Relaxed structures: P4/mmm TiAl(001) on Pnma ThS2(100)

9 cells of TiAl(001) on 2 of ThS2(100), with [010] along [010]; the film is strained by +2.4% and +1.8% in the plane and −2.3% along its normal. The learned potential PET-MAD placed the film on the substrate, for up to three pairs of terminations. DFT then relaxed up to 6 Å on each side of the interface, with the rest of the substrate held and the rest of the film rigid, and the same atoms of each slab alone.

The interface (27 Al, 56 S, 28 Th and 27 Ti atoms), relaxed in r2SCAN+rVV10:
138
Lattice="8.5707 0 0 0 8.6242 0 0 0 50.4" pbc="T T F"
S 1.071 6.883 7.066
S 5.356 6.883 7.066
S 3.212 4.222 7.59
S 7.497 4.222 7.59
Th 3.212 7.221 8.662
Th 7.498 7.221 8.662
Th 1.069 3.412 8.997
Th 5.354 3.412 8.997
S 1.073 0.678 9.256
S 5.358 0.678 9.256
S 1.069 5.776 10.437
S 5.355 5.776 10.437
S 3.212 2.836 10.943
S 7.497 2.836 10.943
S 3.215 8.03 11.497
S 7.5 8.03 11.497
Th 1.072 1.033 12.322
Th 5.358 1.033 12.322
Th 3.214 5.377 12.49
Th 7.499 5.377 12.49
S 1.071 3.708 13.187
S 5.357 3.708 13.187
S 1.071 7.197 13.993
S 5.357 7.197 13.993
S 3.214 1.428 14.412
S 7.499 1.428 14.412
S 3.214 4.916 15.219
S 7.499 4.916 15.219
Th 1.071 3.29 16.014
Th 5.357 3.29 16.014
Th 3.214 7.602 16.026
Th 7.499 7.602 16.026
S 1.071 0.604 16.821
S 5.357 0.604 16.821
S 1.071 5.74 17.628
S 5.357 5.74 17.628
S 3.214 2.884 18.046
S 7.499 2.884 18.046
S 3.214 8.02 18.853
S 7.499 8.02 18.853
Th 1.071 1.022 19.649
Th 5.357 1.022 19.649
Th 3.214 5.334 19.66
Th 7.499 5.334 19.66
S 1.071 3.708 20.456
S 5.357 3.708 20.456
S 1.071 7.197 21.263
S 5.357 7.197 21.263
S 3.214 1.428 21.681
S 7.499 1.428 21.681
S 3.214 4.916 22.488
S 7.499 4.916 22.488
Th 1.071 3.29 23.283
Th 5.357 3.29 23.283
Th 3.214 7.602 23.295
Th 7.499 7.602 23.295
S 1.071 0.604 24.09
S 5.357 0.604 24.09
S 1.071 5.74 24.897
S 5.357 5.74 24.897
S 3.214 2.884 25.316
S 7.499 2.884 25.316
S 3.214 8.02 26.123
S 7.499 8.02 26.123
Th 1.071 1.046 26.88
Th 5.357 0.978 26.853
Th 3.188 5.355 26.955
Th 7.523 5.355 26.954
S 5.355 3.702 27.573
S 1.07 3.701 27.75
S 1.07 7.219 28.529
S 5.355 7.208 28.552
S 3.135 1.428 29.041
S 7.574 1.429 29.041
S 3.181 4.911 29.807
S 7.528 4.91 29.807
Th 5.353 3.029 30.215
Th 3.184 7.571 30.516
Th 7.526 7.57 30.514
Th 1.068 3.095 30.564
S 5.355 0.358 31.582
S 1.066 0.374 32.116
S 3.601 3.134 32.318
S 7.101 3.135 32.319
Ti 5.35 1.783 33.633
Ti 5.35 4.636 33.62
Ti 5.349 7.539 33.611
Ti 2.424 1.73 33.846
Ti 8.277 1.731 33.847
Ti 2.447 4.688 33.773
Ti 8.254 4.689 33.773
Ti 2.457 7.522 33.804
Ti 8.244 7.523 33.804
Al 3.955 0.343 35.64
Al 6.744 0.343 35.64
Al 3.959 6.066 35.629
Al 6.741 6.067 35.629
Al 1.065 3.24 35.693
Al 3.953 3.232 35.674
Al 6.746 3.232 35.674
Al 1.065 6.089 35.703
Al 1.065 0.308 35.754
Ti 2.51 1.778 37.627
Ti 8.189 1.778 37.627
Ti 2.501 4.652 37.635
Ti 5.35 4.661 37.645
Ti 8.199 4.652 37.635
Ti 2.516 7.512 37.625
Ti 5.35 7.53 37.624
Ti 8.183 7.512 37.625
Ti 5.35 1.778 37.656
Al 1.064 0.34 39.609
Al 3.921 0.34 39.609
Al 6.778 0.34 39.609
Al 1.064 3.214 39.609
Al 3.921 3.214 39.609
Al 6.778 3.214 39.609
Al 1.064 6.089 39.609
Al 3.921 6.089 39.609
Al 6.778 6.089 39.609
Ti 2.492 1.776 41.591
Ti 5.349 1.776 41.591
Ti 8.206 1.776 41.591
Ti 2.492 4.651 41.591
Ti 5.349 4.651 41.591
Ti 8.206 4.651 41.591
Ti 2.492 7.526 41.591
Ti 5.349 7.526 41.591
Ti 8.206 7.526 41.591
Al 1.063 0.339 43.444
Al 3.92 0.339 43.444
Al 6.777 0.339 43.444
Al 1.063 3.214 43.444
Al 3.92 3.214 43.444
Al 6.777 3.214 43.444
Al 1.063 6.089 43.444
Al 3.92 6.089 43.444
Al 6.777 6.089 43.444

The strained slab of P4/mmm TiAl(001) alone (27 Al and 27 Ti atoms), relaxed in r2SCAN+rVV10:
54
Lattice="8.5707 0 0 0 8.6242 0 0 0 23.04" pbc="T T F"
Ti 2.488 1.809 6.661
Ti 5.345 1.809 6.661
Ti 8.202 1.809 6.661
Ti 2.488 4.684 6.661
Ti 5.345 4.684 6.661
Ti 8.202 4.684 6.661
Ti 2.488 7.559 6.661
Ti 5.345 7.559 6.661
Ti 8.202 7.559 6.661
Al 1.06 0.372 8.55
Al 3.916 0.372 8.55
Al 6.773 0.372 8.55
Al 1.06 3.247 8.55
Al 3.916 3.247 8.55
Al 6.773 3.247 8.55
Al 1.06 6.122 8.55
Al 3.916 6.122 8.55
Al 6.773 6.122 8.55
Ti 2.488 1.81 10.538
Ti 5.345 1.81 10.538
Ti 8.202 1.81 10.538
Ti 2.488 4.684 10.538
Ti 5.345 4.684 10.538
Ti 8.202 4.684 10.538
Ti 2.488 7.559 10.538
Ti 5.345 7.559 10.538
Ti 8.202 7.559 10.538
Al 1.06 0.372 12.496
Al 3.917 0.372 12.496
Al 6.774 0.372 12.496
Al 1.06 3.247 12.496
Al 3.917 3.247 12.496
Al 6.774 3.247 12.496
Al 1.06 6.122 12.496
Al 3.917 6.122 12.496
Al 6.774 6.122 12.496
Ti 2.488 1.809 14.478
Ti 5.345 1.809 14.478
Ti 8.201 1.809 14.478
Ti 2.488 4.683 14.478
Ti 5.345 4.683 14.478
Ti 8.201 4.683 14.478
Ti 2.488 7.558 14.478
Ti 5.345 7.558 14.478
Ti 8.201 7.558 14.478
Al 1.058 0.372 16.331
Al 3.915 0.372 16.331
Al 6.772 0.372 16.331
Al 1.058 3.247 16.331
Al 3.915 3.247 16.331
Al 6.772 3.247 16.331
Al 1.058 6.122 16.331
Al 3.915 6.122 16.331
Al 6.772 6.122 16.331

The interface (27 Al, 56 S, 28 Th and 27 Ti atoms), relaxed in r2SCAN+rVV10:
138
Lattice="8.5707 0 0 0 8.6242 0 0 0 50.4" pbc="T T F"
S 1.071 6.883 6.933
S 5.356 6.883 6.933
S 3.212 4.222 7.458
S 7.497 4.222 7.458
Th 3.212 7.221 8.53
Th 7.498 7.221 8.53
Th 1.069 3.412 8.865
Th 5.354 3.412 8.865
S 1.073 0.678 9.124
S 5.358 0.678 9.124
S 1.069 5.776 10.305
S 5.355 5.776 10.305
S 3.212 2.836 10.811
S 7.497 2.836 10.811
S 3.215 8.03 11.365
S 7.5 8.03 11.365
Th 1.072 1.033 12.19
Th 5.358 1.033 12.19
Th 3.214 5.377 12.358
Th 7.499 5.377 12.358
S 1.071 3.708 13.054
S 5.357 3.708 13.054
S 1.071 7.197 13.861
S 5.357 7.197 13.861
S 3.214 1.428 14.28
S 7.499 1.428 14.28
S 3.214 4.916 15.086
S 7.499 4.916 15.086
Th 1.071 3.29 15.882
Th 5.357 3.29 15.882
Th 3.214 7.602 15.894
Th 7.499 7.602 15.894
S 1.071 0.604 16.689
S 5.357 0.604 16.689
S 1.071 5.74 17.496
S 5.357 5.74 17.496
S 3.214 2.884 17.914
S 7.499 2.884 17.914
S 3.214 8.02 18.721
S 7.499 8.02 18.721
Th 1.071 1.022 19.517
Th 5.357 1.022 19.517
Th 3.214 5.334 19.528
Th 7.499 5.334 19.528
S 1.071 3.708 20.324
S 5.357 3.708 20.324
S 1.071 7.197 21.13
S 5.357 7.197 21.13
S 3.214 1.428 21.549
S 7.499 1.428 21.549
S 3.214 4.916 22.356
S 7.499 4.916 22.356
Th 1.071 3.29 23.151
Th 5.357 3.29 23.151
Th 3.214 7.602 23.163
Th 7.499 7.602 23.163
S 1.071 0.604 23.958
S 5.357 0.604 23.958
S 1.071 5.74 24.765
S 5.357 5.74 24.765
S 3.214 2.884 25.184
S 7.499 2.884 25.184
S 3.214 8.02 25.99
S 7.499 8.02 25.99
Th 1.077 1.021 26.732
Th 5.351 1.021 26.732
Th 7.499 5.342 26.782
Th 3.214 5.387 26.871
S 1.093 3.718 27.551
S 5.335 3.718 27.551
S 1.112 7.215 28.423
S 5.316 7.215 28.423
S 7.499 1.438 28.823
S 3.214 1.428 28.853
S 7.499 4.931 29.655
S 3.214 4.946 29.859
Th 1.033 3.057 30.244
Th 5.396 3.057 30.244
Th 7.5 7.569 30.334
Th 3.214 7.649 30.459
S 0.93 0.443 31.498
S 5.498 0.443 31.498
S 3.214 2.557 32.002
S 7.5 3.039 32.149
Al 0.337 6.483 33.672
Al 6.093 6.483 33.673
Al 3.215 6.626 33.672
Al 0.395 0.774 33.844
Al 6.035 0.775 33.844
Al 3.215 0.853 33.852
Al 3.215 3.716 33.944
Al 0.325 3.666 33.977
Al 6.106 3.666 33.977
Ti 7.5 7.955 35.606
Ti 1.759 2.221 35.729
Ti 4.671 2.221 35.729
Ti 1.785 5.169 35.673
Ti 4.645 5.17 35.673
Ti 1.78 7.955 35.702
Ti 4.651 7.955 35.702
Ti 7.5 2.166 35.815
Ti 7.5 5.124 35.767
Al 0.366 0.76 37.695
Al 3.215 0.775 37.686
Al 6.064 0.76 37.695
Al 0.367 3.682 37.692
Al 3.215 3.692 37.676
Al 6.063 3.682 37.692
Al 0.364 6.55 37.695
Al 3.215 6.554 37.692
Al 6.067 6.55 37.695
Ti 1.787 2.231 39.615
Ti 4.644 2.231 39.615
Ti 7.5 2.231 39.615
Ti 1.787 5.105 39.615
Ti 4.644 5.105 39.615
Ti 7.5 5.105 39.615
Ti 1.787 7.98 39.615
Ti 4.644 7.98 39.615
Ti 7.5 7.98 39.615
Al 0.359 0.796 41.588
Al 3.216 0.796 41.588
Al 6.073 0.796 41.588
Al 0.359 3.671 41.588
Al 3.216 3.671 41.588
Al 6.073 3.671 41.588
Al 0.359 6.545 41.588
Al 3.216 6.545 41.588
Al 6.073 6.545 41.588
Ti 1.785 2.23 43.453
Ti 4.642 2.23 43.453
Ti 7.499 2.23 43.453
Ti 1.785 5.104 43.453
Ti 4.642 5.104 43.453
Ti 7.499 5.104 43.453
Ti 1.785 7.979 43.453
Ti 4.642 7.979 43.453
Ti 7.499 7.979 43.453

The strained slab of P4/mmm TiAl(001) alone (27 Al and 27 Ti atoms), relaxed in r2SCAN+rVV10:
54
Lattice="8.5707 0 0 0 8.6242 0 0 0 23.04" pbc="T T F"
Al 0.36 0.803 6.674
Al 3.217 0.803 6.674
Al 6.074 0.803 6.674
Al 0.36 3.677 6.674
Al 3.217 3.677 6.674
Al 6.074 3.677 6.674
Al 0.36 6.552 6.674
Al 3.217 6.552 6.674
Al 6.074 6.552 6.674
Ti 1.788 2.24 8.519
Ti 4.645 2.24 8.519
Ti 7.502 2.24 8.519
Ti 1.788 5.115 8.519
Ti 4.645 5.115 8.519
Ti 7.502 5.115 8.519
Ti 1.788 7.989 8.519
Ti 4.645 7.989 8.519
Ti 7.502 7.989 8.519
Al 0.36 0.802 10.534
Al 3.217 0.802 10.534
Al 6.074 0.802 10.534
Al 0.36 3.677 10.534
Al 3.217 3.677 10.534
Al 6.074 3.677 10.534
Al 0.36 6.552 10.534
Al 3.217 6.552 10.534
Al 6.074 6.552 10.534
Ti 1.788 2.24 12.492
Ti 4.645 2.24 12.492
Ti 7.502 2.24 12.492
Ti 1.788 5.114 12.492
Ti 4.645 5.114 12.492
Ti 7.502 5.114 12.492
Ti 1.788 7.989 12.492
Ti 4.645 7.989 12.492
Ti 7.502 7.989 12.492
Al 0.361 0.805 14.466
Al 3.218 0.805 14.466
Al 6.075 0.805 14.466
Al 0.361 3.68 14.466
Al 3.218 3.68 14.466
Al 6.075 3.68 14.466
Al 0.361 6.555 14.466
Al 3.218 6.555 14.466
Al 6.075 6.555 14.466
Ti 1.787 2.239 16.331
Ti 4.644 2.239 16.331
Ti 7.5 2.239 16.331
Ti 1.787 5.114 16.331
Ti 4.644 5.114 16.331
Ti 7.5 5.114 16.331
Ti 1.787 7.988 16.331
Ti 4.644 7.988 16.331
Ti 7.5 7.988 16.331
